Relaxed structures: amorphous SiO2/HfO2 with an oxide layer of 50% Ba and 50% U

Each slab has the added oxide between SiO2 below and HfO2 above. Learned potentials melted, quenched and relaxed it. DFT then relaxed only its middle, for up to 12 steps.

A slab (Ba4Hf24O112Si24U4), relaxed in r2SCAN:
168
Lattice="10.5 0 0 0 10.5 0 0 0 30" pbc="T T F"
O 7.487 4.775 5.133
O 4.785 4.361 5.242
O 6.222 2.207 5.405
O 2.153 3.563 5.602
O 9.976 4.324 5.566
O 9.567 6.902 5.598
Si 6.265 3.812 5.691
O 1.538 8.068 5.818
O 0.274 1.742 5.892
Si 8.825 5.439 5.896
O 9.984 9.557 5.987
O 6.051 10.086 5.965
O 8.296 1.01 6.059
Si 0.625 3.317 6.136
Si 3.409 4.463 6.125
O 2.889 5.972 6.147
O 4.306 8.141 6.222
Si 10.488 8.053 6.336
Si 6.728 1.001 6.389
Si 9.77 0.587 6.48
Si 2.859 7.511 6.587
Si 5.507 8.925 6.968
O 6.395 3.799 7.312
O 8.242 5.737 7.382
O 6.797 7.999 7.406
O 0.604 3.731 7.691
O 3.838 4.085 7.659
O 6.477 1.127 8.017
O 0.049 7.833 7.988
O 9.853 0.628 8.087
Si 7.15 6.618 8.2
O 2.609 7.785 8.171
Si 5.287 4.387 8.321
O 4.895 9.647 8.287
O 5.663 5.964 8.387
Si 1.276 8.177 8.987
Si 5.883 0.11 9.192
Si 0.611 3.396 9.252
Si 0.211 0.548 9.44
O 1.203 1.885 9.498
O 1.183 9.739 9.461
O 7.802 7.111 9.59
O 9.591 3.443 9.832
O 5.21 3.769 9.827
O 7.048 9.63 9.847
O 1.502 4.501 10.057
O 5.122 0.855 10.332
O 1.253 7.235 10.281
O 9.711 0.663 10.687
Si 7.51 8.313 10.651
O 7.414 4.675 10.765
Si 1.006 5.794 10.932
Si 8.955 4.342 11.037
O 9.903 5.637 11.141
Si 5.903 4.294 11.207
O 8.877 8.626 11.484
Ba 3.306 1.613 11.55
O 5.095 5.591 11.694
O 6.534 7.764 11.796
O 1.805 5.79 12.34
O 5.817 3.164 12.382
O 8.97 3.52 12.426
O 0.755 2.058 12.508
U 9.507 1.494 12.627
Si 5.579 6.809 12.697
O 4.289 7.774 12.913
O 7.46 1.187 12.987
Si 9.466 8.65 12.973
O 10.38 7.329 13.2
O 10.343 10.02 13.177
O 2.986 10.131 13.319
Si 6.309 2.197 13.638
Si 1.2 6.52 13.661
Si 3.407 8.676 13.879
O 6.176 6.183 14.028
O 4.887 1.613 14.22
O 2.195 7.618 14.336
O 8.569 8.734 14.311
O 0.749 5.386 14.697
O 9.655 1.464 14.82
O 7.046 2.958 14.884
Hf 3.375 0.579 15.265
O 4.051 9.152 15.317
Ba 8.396 6.343 15.359
U 10.007 10.085 15.644
O 1.492 10.318 15.558
O 2.183 2.872 15.822
Ba 5.09 4.457 16.096
O 7.99 0.246 16.315
O 9.399 3.748 16.427
U 1.131 4.322 16.549
O 10.229 8.508 16.603
U 8.258 2.157 16.661
O 2.772 5.363 16.682
O 3.487 0.626 17.218
O 6.652 6.206 17.186
Ba 2.532 7.901 17.19
O 10.198 1.081 17.345
O 0.182 5.991 17.256
O 6.431 1.925 17.559
O 1.026 4.226 18.841
O 5.311 4.397 18.849
O 8.576 2.353 18.886
O 1.375 9.826 18.988
Hf 3.244 0.468 19.133
Hf 6.423 6.045 19.067
O 5.15 9.945 19.051
O 8.482 5.22 19.236
O 8.397 10.332 19.229
Hf 10.428 5.97 19.286
Hf 10.24 0.935 19.383
Hf 6.583 0.969 19.383
O 4.679 7.138 19.444
O 1.69 7.009 19.634
O 1.766 1.748 19.697
O 4.557 1.803 19.854
O 9.877 7.69 20.248
O 6.998 7.669 20.293
Hf 5.042 3.593 20.612
Hf 8.447 3.636 20.553
Hf 5.129 8.641 20.556
Hf 1.286 8.653 20.591
Hf 1.394 3.457 20.656
Hf 8.416 8.966 20.685
O 6.823 2.381 20.761
O 10.098 2.357 20.838
O 3.207 9.622 20.926
O 3.19 4.356 21.097
O 6.671 4.87 21.121
O 10.32 4.871 21.097
O 10.254 10.092 21.11
O 6.662 10.103 21.161
O 1.462 3.578 22.77
O 4.964 3.575 22.768
O 8.459 3.577 22.767
O 1.466 8.828 22.774
O 4.96 8.826 22.768
O 8.461 8.826 22.771
O 1.462 0.856 22.966
O 4.96 0.854 22.967
O 8.461 0.853 22.964
O 1.463 6.106 22.965
O 4.962 6.103 22.962
O 8.462 6.105 22.965
Hf 3.212 4.991 23.251
Hf 6.711 4.991 23.251
Hf 10.211 4.993 23.252
Hf 3.211 10.241 23.256
Hf 6.71 10.242 23.253
Hf 10.212 10.243 23.255
Hf 1.462 2.329 24.355
Hf 4.961 2.329 24.355
Hf 8.46 2.329 24.352
Hf 1.464 7.577 24.357
Hf 4.962 7.578 24.353
Hf 8.462 7.578 24.356
O 3.213 3.624 24.726
O 6.712 3.626 24.729
O 10.209 3.625 24.726
O 3.215 8.873 24.732
O 6.709 8.875 24.727
O 10.211 8.874 24.73
O 3.21 1.182 24.781
O 6.712 1.183 24.777
O 10.211 1.184 24.779
O 3.213 6.43 24.777
O 6.712 6.432 24.777
O 10.213 6.432 24.779

A slab (Ba4Hf24O112Si24U4), relaxed in r2SCAN:
168
Lattice="10.5 0 0 0 10.5 0 0 0 30" pbc="T T F"
O 8.751 1.072 5.207
O 0.899 1.515 5.324
O 9.747 3.645 5.415
O 7.981 8.925 5.485
O 6.188 0.344 5.685
O 3.649 1.097 5.739
O 9.071 6.394 5.691
Si 9.928 2.061 5.795
Si 7.746 10.481 5.925
O 7.373 4.471 6.064
Si 8.949 4.845 6.196
Si 2.13 1.106 6.323
Si 8.864 7.868 6.366
O 10.311 8.581 6.445
Si 5.07 1.144 6.537
O 5.533 2.681 6.704
O 1.906 10.106 6.899
Si 6.373 3.944 7.214
O 9.815 1.931 7.424
O 8.029 0.079 7.53
O 2.064 2.247 7.456
O 5.334 5.141 7.555
Si 0.784 9.171 7.582
O 9.45 4.824 7.753
O 8.181 7.773 7.851
O 4.922 0.519 8.037
O 1.421 7.861 8.268
Si 9.256 0.728 8.363
O 7.304 3.575 8.508
O 10.433 10.126 8.595
O 3.167 4.187 8.704
Si 4.35 5.271 8.824
Si 2.384 2.801 8.919
O 3.718 6.763 8.903
Si 8.488 4.573 9.027
Si 8.071 7.405 9.406
O 7.667 5.868 9.488
Si 2.363 7.431 9.497
Si 4.688 1.105 9.563
O 8.61 1.345 9.702
O 3.149 1.588 9.701
O 5.494 2.472 9.68
O 0.965 2.815 9.677
O 9.517 4.331 10.242
O 5.206 4.981 10.169
O 9.489 7.599 10.197
O 6.92 8.152 10.298
O 1.662 6.257 10.388
O 2.502 8.766 10.416
O 5.17 0.206 10.854
Si 0.127 3.375 10.903
Si 5.604 3.567 10.9
Si 8.182 2.046 11.104
O 7.258 3.37 11.184
O 9.686 2.337 11.744
Si 9.803 7.509 11.79
O 1.222 4.056 11.887
Si 1.518 5.652 11.882
Si 6.723 7.923 11.896
Si 2.023 9.246 11.92
O 7.532 0.899 12.03
O 0.394 8.697 12.083
O 4.722 3.304 12.15
Si 5.989 0.302 12.289
O 1.896 0.249 12.361
O 0.083 6.234 12.418
O 5.451 6.986 12.351
O 8.271 7.533 12.478
O 2.897 5.892 12.683
O 6.405 9.27 12.702
O 3.122 8.446 12.848
Si 3.955 7.08 13.123
Ba 10.018 0.295 13.538
O 5.388 0.937 13.593
Ba 3.095 2.299 13.741
O 0.306 2.344 14.664
O 4.245 6.927 14.689
O 0.835 9.084 15.262
Ba 6.998 7.279 15.471
O 4.542 4 15.702
O 1.884 4.579 15.685
O 8.697 9.596 15.676
O 3.572 0.378 15.813
Ba 6.579 1.024 15.862
O 9.319 4.454 15.936
U 3.522 5.449 16.319
U 0.096 3.236 16.409
O 5.37 9.174 16.538
U 10.234 8.944 16.802
U 3.488 9.305 16.835
O 8.939 1.847 16.936
O 1.66 2.126 16.96
O 2.247 6.991 16.965
O 9.076 7.257 17.009
O 5.211 6.381 17.067
O 1.734 9.867 17.638
O 9.824 10.223 18.526
O 3.87 0.159 18.731
O 6.945 2.721 18.739
O 3.699 8.026 18.731
O 6.978 0.225 18.81
O 3.765 2.68 18.778
O 0.183 5.321 18.78
O 3.508 5.394 18.759
O 7.182 5.462 18.845
O 0.186 7.892 18.804
O 7.136 7.938 18.778
Hf 8.715 1.522 18.924
Hf 2.047 1.575 18.889
O 0.122 2.445 18.901
Hf 1.875 6.715 19.122
Hf 8.853 6.706 19.072
Hf 5.479 6.757 19.078
Hf 5.397 1.562 19.346
Hf 0.112 4.011 20.333
Hf 3.623 4.107 20.345
Hf 7.128 4.106 20.327
Hf 7.153 9.34 20.305
Hf 0.064 9.365 20.316
Hf 3.633 9.339 20.355
O 1.788 0.242 20.544
O 1.933 2.962 20.457
O 8.807 2.97 20.46
O 1.907 8.202 20.549
O 8.889 8.169 20.545
O 5.375 8.246 20.56
O 5.333 5.513 20.726
O 8.876 0.244 20.776
O 5.371 2.986 20.753
O 1.891 5.482 20.791
O 8.914 5.467 20.775
O 5.342 0.24 20.858
O 3.611 4.352 22.449
O 7.113 4.353 22.446
O 0.112 9.609 22.446
O 3.613 9.604 22.444
O 7.117 9.603 22.445
O 0.119 4.36 22.451
O 0.115 1.637 22.637
O 3.614 1.63 22.641
O 7.116 1.63 22.64
O 0.116 6.885 22.64
O 3.614 6.879 22.643
O 7.116 6.88 22.641
Hf 1.862 0.519 22.927
Hf 5.364 0.517 22.928
Hf 8.866 0.517 22.93
Hf 1.864 5.767 22.935
Hf 5.364 5.766 22.932
Hf 8.867 5.768 22.931
Hf 0.116 3.103 24.032
Hf 3.614 3.101 24.032
Hf 7.115 3.101 24.03
Hf 0.116 8.355 24.03
Hf 3.615 8.353 24.029
Hf 7.117 8.352 24.029
O 1.865 4.396 24.411
O 5.363 4.394 24.404
O 8.862 4.395 24.402
O 1.863 9.647 24.399
O 5.364 9.645 24.401
O 8.863 9.646 24.405
O 1.863 1.953 24.456
O 5.365 1.953 24.454
O 8.867 1.954 24.458
O 1.865 7.207 24.459
O 5.365 7.204 24.455
O 8.866 7.204 24.457

A slab (Ba4Hf24O112Si24U4), relaxed in r2SCAN:
168
Lattice="10.5 0 0 0 10.5 0 0 0 31" pbc="T T F"
O 8.5 3.417 5.235
O 6.526 1.433 5.753
Si 7.221 2.867 6.154
O 3.839 0.305 6.323
O 5.876 3.805 6.367
Si 9.366 3.855 6.624
Si 5.399 0.698 6.719
O 0.466 3.497 6.844
O 9.153 5.465 6.776
O 6.089 9.77 6.987
O 1.533 9.385 7.174
Si 2.679 0.043 7.47
O 8.234 2.994 7.506
O 3.312 3.668 7.467
O 7.688 7.738 7.565
O 1.906 1.447 7.702
Si 4.943 3.433 7.678
Si 1.785 3.06 7.769
O 5.182 1.82 7.91
Si 8.811 6.591 7.897
O 10.291 7.312 8.089
Si 6.584 8.789 8.154
Si 1.046 8.331 8.353
O 2.461 7.602 8.796
O 5.242 8.067 8.777
O 3.459 9.999 8.816
O 5.672 4.279 8.857
O 8.081 5.749 9.095
O 7.314 9.8 9.203
O 1.367 3.552 9.265
Si 3.756 8.474 9.348
O 0.505 9.265 9.567
Si 6.824 4.919 9.799
O 7.389 3.568 10.477
Si 7.19 10.215 10.73
O 5.989 5.879 10.828
O 5.634 0.148 10.915
Si 0.986 3.479 10.852
O 3.891 8.513 10.94
O 8.079 1.052 11.064
O 0.199 2.09 11.207
Si 0.518 8.875 11.156
O 10.497 4.683 11.357
O 9.714 8.011 11.358
O 7.424 8.89 11.636
Si 7.596 2.518 11.676
O 2.361 3.486 11.746
O 1.612 7.859 11.864
O 8.262 6.098 12.055
O 0.638 10.171 12.094
O 3.746 6.227 12.192
Si 3.185 7.732 12.153
Si 8.407 7.742 12.247
Si 5.265 0.809 12.328
Si 5.374 5.98 12.333
O 3.744 1.292 12.397
O 6.263 2.074 12.514
Si 9.308 4.874 12.49
Si 0.204 1.18 12.562
O 8.56 3.414 12.64
Si 2.812 2.508 12.974
O 5.88 7.372 13.131
O 5.709 4.717 13.221
O 9.421 1.007 13.501
O 1.448 1.749 13.462
O 5.507 10.156 13.47
O 3.567 8.457 13.588
O 8.609 8.004 13.827
O 9.817 5.342 13.937
Si 5.207 8.607 13.972
O 3.514 3.121 14.267
Ba 0.864 8.819 14.886
Hf 8.509 6.507 15.179
O 6.477 2.396 15.258
U 5.429 4.054 15.3
U 8.674 1.489 15.544
O 5.519 8.648 15.537
O 9.381 3.149 15.552
O 7.194 5.068 15.598
O 4.387 5.601 15.624
Ba 4.229 0.713 15.794
O 7.849 10.305 15.751
O 0.387 0.786 15.852
O 10.207 6.92 16.034
Ba 1.042 4.67 16.068
O 2.709 7.547 16.743
O 4.397 3.004 16.936
O 7.9 7.418 16.929
Hf 6.744 9.125 17.299
O 0.4 9.165 17.403
O 9.188 1.321 17.62
O 5.75 0.331 17.847
U 3.953 6.628 17.78
U 0.607 0.69 17.881
O 2.707 0.743 17.889
O 2.712 4.862 17.94
Hf 9.699 7.678 18.043
O 1.111 2.675 18.126
O 5.327 5.576 18.411
O 0.216 6.014 18.393
O 5.181 8.441 18.424
Hf 3.157 2.81 18.502
O 8.331 9.358 18.527
Hf 4.851 10.317 19.579
O 2.85 6.899 19.658
Hf 1.398 5.438 19.905
O 0.41 10.226 19.864
O 4.23 1.743 19.984
O 9.711 7.923 20.144
O 2.642 3.841 20.166
O 3.008 9.512 20.26
O 6.56 9.768 20.481
Hf 8.722 9.958 20.474
Ba 6.374 4.507 20.811
O 10.065 4.927 20.809
O 9.1 1.365 20.852
Si 1.647 10.153 20.958
O 1.807 1.157 21.419
O 4.93 6.761 21.365
O 1.371 6.534 21.647
O 7.76 6.543 21.591
Hf 3.144 7.698 21.623
Hf 3.033 2.718 21.812
Hf 9.883 2.983 21.776
Hf 9.723 6.817 21.81
Hf 6.389 8.049 21.838
O 1.371 9.108 22.147
O 8.355 9.023 22.198
O 1.278 3.636 22.308
O 4.609 3.748 22.284
O 8.267 3.78 22.318
O 4.64 9.097 22.262
O 2.975 2.528 23.885
O 6.471 2.532 23.888
O 9.977 2.536 23.883
O 2.977 7.78 23.876
O 6.476 7.784 23.88
O 9.976 7.786 23.884
O 2.976 5.054 24.072
O 6.477 5.059 24.075
O 9.975 5.063 24.081
O 2.978 10.307 24.078
O 6.478 10.311 24.073
O 9.977 10.312 24.07
Hf 1.223 3.944 24.367
Hf 4.726 3.939 24.366
Hf 8.227 3.946 24.368
Hf 1.226 9.194 24.362
Hf 4.728 9.193 24.362
Hf 8.227 9.195 24.363
Hf 2.977 1.277 25.469
Hf 6.477 1.277 25.468
Hf 9.978 1.279 25.465
Hf 2.977 6.527 25.46
Hf 6.477 6.53 25.463
Hf 9.977 6.533 25.469
O 1.223 2.571 25.841
O 4.722 2.572 25.845
O 8.229 2.571 25.839
O 1.229 7.823 25.835
O 4.726 7.822 25.834
O 8.226 7.824 25.837
O 1.225 0.129 25.891
O 4.729 0.13 25.89
O 8.228 0.129 25.891
O 1.229 5.382 25.892
O 4.726 5.381 25.886
O 8.224 5.383 25.897

A slab (Ba4Hf24O112Si24U4), relaxed in r2SCAN:
168
Lattice="10.5 0 0 0 10.5 0 0 0 30" pbc="T T F"
O 1.021 2.878 5.205
O 8.848 3.365 5.185
O 9.662 0.844 5.336
O 8.934 8.699 5.333
O 3.728 3.622 5.371
O 1.872 5.429 5.392
O 8.555 5.945 5.415
O 5.6 1.878 5.673
Si 10.038 2.383 5.725
O 6.349 4.383 5.667
Si 2.183 3.877 5.801
Si 7.954 4.515 5.931
O 3.03 7.819 6.019
Si 5.149 3.364 6.119
Si 9.135 7.288 6.134
Si 8.817 10.15 6.067
O 4.617 9.996 6.188
O 7.244 10.468 6.184
Si 1.817 6.752 6.347
O 0.26 7.228 6.312
Si 5.798 0.552 6.564
Si 4.233 8.568 6.854
O 5.679 7.827 7.049
O 10.024 2.492 7.353
O 2.139 3.711 7.422
O 8.171 4.303 7.547
O 8.223 7.359 7.493
O 9.385 9.998 7.569
O 4.959 3.397 7.747
O 2.187 6.271 7.859
O 5.723 0.973 8.146
Si 6.803 7.678 8.218
Si 9.48 3.697 8.295
O 0.044 4.913 8.398
O 3.749 8.803 8.368
O 1.15 9.013 8.366
Si 1.66 4.864 8.454
Si 10.202 9.527 8.85
Si 5.315 2.383 8.961
O 6.57 6.279 9.039
O 6.825 8.999 9.107
Si 2.488 8.836 9.335
O 0.003 0.451 9.655
O 9.234 2.918 9.707
O 6.173 3.525 9.813
O 9.284 8.715 9.927
O 4.183 1.823 9.989
O 2.089 4.868 10.006
Si 6.051 5.161 10.097
O 2.457 7.495 10.229
O 8.024 0.551 10.303
O 4.5 5.594 10.282
Si 7.832 9.439 10.298
Si 9.427 1.431 10.428
O 2.647 10.096 10.357
Si 3.014 6.03 10.693
Si 3.799 0.597 10.998
O 5.119 10.208 11.278
O 6.876 5.392 11.463
O 7.247 8.852 11.672
O 9.88 1.609 11.939
O 2.937 6.148 12.297
O 3.187 1.099 12.39
Si 5.81 9.211 12.361
O 2.201 3.58 12.53
O 4.865 7.899 12.522
Ba 0.933 10.297 12.94
Si 6.781 5.348 13.091
Si 4.107 6.69 13.302
Ba 9.908 3.762 13.37
O 5.178 5.463 13.52
O 7.606 6.659 13.644
O 7.358 4.033 13.736
O 9.344 8.87 13.845
O 6.056 9.868 13.785
U 3.059 2.788 13.912
O 1.299 1.91 14.392
O 4.489 1.899 14.745
O 1.577 4.855 14.659
O 3.441 7.06 14.701
U 8.566 7.835 15.142
Hf 5.868 0.118 15.606
O 7.156 1.481 15.863
O 9.246 4.034 16.08
U 2.25 5.84 16.104
O 0.22 6.867 16.137
O 1.519 9.722 16.202
Ba 6.503 3.833 16.254
O 3.466 4.03 16.267
O 8.014 6.522 16.368
O 6.951 9.069 16.41
O 9.487 9.204 16.517
Ba 9.888 1.537 16.584
O 4.144 10.397 16.571
Si 2.636 0.052 17.069
O 2.071 1.576 17.165
Hf 9.685 5.374 17.39
O 2.513 7.192 17.413
O 1.113 4.639 17.623
Hf 0.736 8.434 17.655
Hf 2.882 3.214 18.143
Hf 8.135 9.3 18.084
O 7.784 0.669 18.488
O 9.53 7.451 18.476
O 2.381 9.792 18.538
O 4.342 1.994 18.69
O 8.418 4.726 18.753
O 3.846 4.841 18.861
O 10.17 9.837 18.904
O 9.835 2.015 19.353
O 4.831 8.519 19.446
O 1.182 7.765 19.739
O 1.907 2.312 19.856
O 7.755 8.598 19.94
Hf 2.955 8.687 20.199
Hf 7.871 1.59 20.291
O 6.392 2.927 20.286
U 0.549 1.023 20.43
O 6.3 6.049 20.541
Hf 9.901 8.362 20.485
Hf 4.764 1.674 20.576
Hf 8.001 5.029 20.617
Hf 4.517 5.205 20.634
O 6.389 0.286 20.817
Hf 6.022 8.816 20.884
O 1.326 9.927 21.12
O 8.772 3.264 21.246
O 9.062 6.652 21.188
O 3.591 6.895 21.186
O 3.889 10.266 21.183
O 9.184 10.494 21.158
O 3.886 3.351 21.262
O 5.096 1.558 22.848
O 10.344 1.555 22.828
O 10.344 5.05 22.832
O 5.094 5.056 22.847
O 5.097 8.552 22.846
O 10.344 8.556 22.83
O 2.568 1.554 23.035
O 7.815 1.551 23.032
O 2.57 5.05 23.038
O 7.815 5.053 23.025
O 2.571 8.555 23.037
O 7.816 8.551 23.022
Hf 3.686 3.302 23.333
Hf 8.933 3.302 23.31
Hf 3.687 6.803 23.331
Hf 8.934 6.802 23.31
Hf 3.685 10.305 23.33
Hf 8.932 10.301 23.309
Hf 1.092 1.551 24.418
Hf 6.351 1.55 24.429
Hf 1.096 5.049 24.42
Hf 6.352 5.051 24.427
Hf 6.353 8.549 24.425
Hf 1.095 8.553 24.418
O 5.057 3.306 24.807
O 7.5 3.303 24.843
O 10.301 3.301 24.785
O 2.242 6.802 24.847
O 5.056 6.803 24.806
O 7.5 6.802 24.841
O 10.302 6.803 24.784
O 5.056 10.305 24.802
O 7.499 10.296 24.843
O 10.3 10.307 24.784
O 2.243 3.299 24.854
O 2.241 10.302 24.851

A slab (Ba4Hf24O112Si24U4), relaxed in r2SCAN:
168
Lattice="10.5 0 0 0 10.5 0 0 0 30" pbc="T T F"
O 0.058 4.29 5.305
O 0.013 8.662 5.297
O 9.067 2.102 5.414
O 8.322 10.027 5.376
O 1.52 6.485 5.548
O 8.272 7.332 5.571
O 2.578 8.879 5.637
O 6.614 1.457 5.695
O 2.605 4.09 5.67
O 8.034 4.657 5.768
Si 9.034 8.709 5.947
Si 8.101 0.973 6.05
Si 9.26 3.594 5.974
Si 1.323 4.971 6.045
Si 1.286 8.006 6.026
O 4.821 10.1 6.061
O 4.25 2.17 6.154
O 4.728 7.453 6.191
O 4.949 4.838 6.493
Si 3.943 8.838 6.487
Si 5.319 1.043 6.55
Si 3.852 3.66 6.583
Si 8.076 6.075 6.574
Si 5.199 6.271 7.197
O 6.773 6.34 7.458
O 9.481 3.463 7.591
O 1.049 8.034 7.638
O 9.126 8.83 7.571
O 8.233 0.871 7.673
O 1.112 4.947 7.673
O 9.29 6.03 7.656
O 5.707 0.946 8.141
O 3.523 3.583 8.143
O 3.565 8.89 8.066
Si 10.117 4.784 8.295
O 4.507 6.543 8.645
Si 10.39 8.672 8.574
Si 7.152 0.854 8.892
O 1.491 1.993 8.92
O 0.361 10.194 8.996
Si 3.918 7.901 9.342
Si 2.687 3.001 9.389
O 7.466 9.842 9.497
O 7.328 7.008 9.788
Si 0.758 0.938 9.898
O 9.862 4.596 9.862
O 9.649 8.213 9.952
O 7.284 1.926 10.057
O 2.573 7.407 10.143
Si 7.974 8.392 10.108
O 1.761 3.967 10.354
O 3.714 2.366 10.479
O 4.886 8.594 10.453
O 10.233 2.023 10.622
Si 0.242 3.579 10.81
Ba 7.337 4.925 10.99
O 1.617 0.424 11.184
O 4.582 4.59 11.509
O 0.671 6.315 11.704
Si 2.026 7.168 11.65
O 7.419 8.728 11.658
Si 4.029 3.072 11.905
Si 5.783 8.474 11.857
O 5.669 6.874 12.232
Ba 7.657 0.804 12.289
O 10.332 3.975 12.304
O 1.699 8.581 12.3
Si 1.33 10.098 12.537
Si 4.556 5.79 12.645
O 3.1 6.46 12.645
O 5.248 2.317 12.681
Si 10.265 5.567 12.833
O 2.779 3.262 12.944
O 8.777 6.026 13.014
O 5.373 9.501 12.993
O 10.296 10.261 13.134
O 2.154 0.034 13.885
O 7.579 3.506 13.915
O 5.07 5.099 13.994
O 0.528 5.444 14.271
O 0.495 2.168 14.531
U 5.854 3.184 14.614
U 1.719 3.665 14.799
U 0.404 0.061 15.225
Ba 4.423 10.152 15.312
O 6.574 1.353 15.421
O 4.032 2.691 15.459
O 2.889 4.957 15.584
Ba 8.679 5.578 15.75
O 0.386 8.619 15.717
O 3.037 8.009 16.09
O 9.129 0.475 16.153
O 6.21 4.183 16.385
O 0.638 3.933 16.504
O 1.779 0.523 16.571
U 1.726 7.275 17.109
Hf 7.519 1.016 17.189
Hf 4.074 3.948 17.211
O 6.421 9.887 17.51
O 0.258 6.368 17.857
O 2.613 5.18 18.041
O 5.392 2.473 18.084
O 2.838 2.642 18.204
O 8.023 5.536 18.288
O 0.311 2.031 18.441
O 7.988 2.588 18.374
O 5.032 5.313 18.397
Hf 1.061 3.931 18.536
O 0.88 9.186 18.474
Hf 1.705 0.609 18.727
Hf 6.687 4.183 18.747
O 3.064 7.481 18.661
O 3.619 10.369 18.821
O 8.519 0.14 19.039
O 8.313 7.965 19.345
Hf 6.805 9.319 19.34
O 9.884 4.103 19.621
Hf 4.372 1.845 19.748
O 5.457 7.941 19.74
Hf 9.335 1.995 19.871
Hf 9.924 9.089 19.864
Hf 3.629 5.637 19.979
Hf 8.966 5.994 20.098
Hf 3.729 8.766 20.102
O 5.867 0.501 20.271
O 0.276 0.318 20.406
O 2.491 1.506 20.445
O 4.806 3.76 20.366
O 2.013 4.498 20.404
O 7.347 4.539 20.617
O 0.05 7.394 20.573
O 2.766 7.204 21.041
O 8.066 1.756 21.453
O 0.046 2.356 21.656
O 3.032 9.82 21.698
O 10.239 5.408 21.836
O 8.086 6.588 21.867
O 8.258 9.419 21.923
O 4.669 5.802 21.983
O 5.574 9.176 22.065
Hf 1.177 3.971 22.229
Hf 6.161 4.284 22.25
Hf 6.603 0.522 22.332
Hf 1.463 0.626 22.264
O 5.466 2.362 22.405
Hf 1.069 7.233 22.486
O 0.611 9.202 22.601
O 2.49 2.522 22.756
Hf 6.741 7.705 23.012
Hf 9.161 2.207 23.175
O 2.105 5.428 23.235
O 7.794 3.702 23.296
Hf 8.949 5.515 23.392
Hf 3.949 9.342 23.468
Hf 9.334 9.486 23.633
O 6.671 5.778 23.698
O 2.652 7.755 23.694
O 7.983 0.663 23.84
O 10.481 0.757 23.785
Hf 4.076 2.112 23.838
O 10.257 3.895 23.817
Hf 3.959 6.015 23.798
O 10.032 7.175 23.878
O 2.754 0.404 23.997
O 5.267 0.423 23.958
O 5.037 7.728 24.231
O 4.406 4.062 24.312
O 7.8 8.463 24.405
